Relaxed crystal structures

Hf4CdC3 (P63/mmc), relaxed in r2SCAN:
{"group": "P6_3/mmc", "cell": {"a": 3.296, "c": 25.591}, "sites": [["Hf", "4e", 0, 0, 0.1517], ["Hf", "4f", "1/3", "2/3", 0.0505], ["Cd", "2c", "1/3", "2/3", 0.25], ["C", "2a", 0, 0, 0], ["C", "4f", "1/3", "2/3", 0.6069]]}

Ti4PbC3 (P63/mmc), relaxed in r2SCAN:
{"group": "P6_3/mmc", "cell": {"a": 3.147, "c": 23.832}, "sites": [["Ti", "4e", 0, 0, 0.1483], ["Ti", "4f", "1/3", "2/3", 0.0493], ["Pb", "2c", "1/3", "2/3", 0.25], ["C", "2a", 0, 0, 0], ["C", "4f", "1/3", "2/3", 0.6059]]}

Hf4InC3 (P63/mmc), relaxed in r2SCAN:
{"group": "P6_3/mmc", "cell": {"a": 3.311, "c": 25.368}, "sites": [["Hf", "4e", 0, 0, 0.1523], ["Hf", "4f", "1/3", "2/3", 0.0506], ["In", "2c", "1/3", "2/3", 0.25], ["C", "2a", 0, 0, 0], ["C", "4f", "1/3", "2/3", 0.6077]]}
